Relaxed surfaces of CaThBr6 (Pmma)

Miller indices refer to the conventional cell with roughly a = 9.2 Å, b = 4.2 Å, c = 13.8 Å. A slab's termination, or an adsorbate's site, needn't be the most stable one. Unless it was free, the lattice is the bulk crystal's, which may come from another functional.

A (001) slab (12 Br, 2 Ca and 2 Th atoms), relaxed in r2SCAN+rVV10:
16
Lattice="4.2086 0 0 0 9.0843 0 0 0 25.6782" pbc="T T F"
Br 0 2.271 7.826
Br 2.104 5.05 8.595
Br 2.104 8.577 8.595
Th 2.104 2.271 9.875
Ca 0 6.813 9.997
Br 0 0.607 11.176
Br 0 3.936 11.176
Br 2.104 6.813 12.015
Br 2.104 2.271 13.663
Br 0 5.149 14.503
Br 0 8.478 14.503
Ca 0 2.271 15.682
Th 2.104 6.813 15.803
Br 2.104 0.507 17.083
Br 2.104 4.035 17.083
Br 0 6.813 17.852

A (001) slab (12 Br, 2 Ca and 2 Th atoms), relaxed in r2SCAN+rVV10:
16
Lattice="4.2086 0 0 0 9.0843 0 0 0 26.1541" pbc="T T F"
Br 2.104 2.271 7.802
Br 0 5.198 8.58
Br 0 8.428 8.58
Ca 0 2.271 9.683
Th 2.104 6.813 10.04
Br 2.104 0.489 11.197
Br 2.104 4.053 11.197
Br 0 6.813 12.07
Br 0 2.271 14.084
Br 2.104 5.031 14.957
Br 2.104 8.595 14.957
Th 2.104 2.271 16.115
Ca 0 6.813 16.471
Br 0 0.656 17.574
Br 0 3.886 17.574
Br 2.104 6.813 18.352

A (001) slab (24 Br, 4 Ca and 4 Th atoms), relaxed in r2SCAN+rVV10 with the first 18 atoms held:
32
Lattice="4.2086 0 0 0 9.0843 0 0 0 37.8517" pbc="T T F"
Br 2.104 6.813 12.019
Br 2.104 2.271 13.659
Br 0 5.151 14.506
Br 0 8.476 14.506
Ca 0 2.271 15.672
Th 2.104 6.813 15.812
Br 2.104 0.513 17.072
Br 2.104 4.029 17.072
Br 0 6.813 17.868
Br 0 2.271 19.983
Br 2.104 5.055 20.78
Br 2.104 8.571 20.78
Th 2.104 2.271 22.04
Ca 0 6.813 22.18
Br 0 0.609 23.346
Br 0 3.934 23.346
Br 2.104 6.813 24.193
Br 2.104 2.271 25.832
Br 0 2.271 7.834
Br 2.104 5.049 8.601
Br 2.104 8.577 8.601
Th 2.104 2.271 9.883
Ca 0 6.813 10.002
Br 0 0.605 11.181
Br 0 3.937 11.181
Br 0 5.147 26.67
Br 0 8.479 26.67
Ca 0 2.271 27.849
Th 2.104 6.813 27.969
Br 2.104 0.507 29.251
Br 2.104 4.035 29.251
Br 0 6.813 30.018
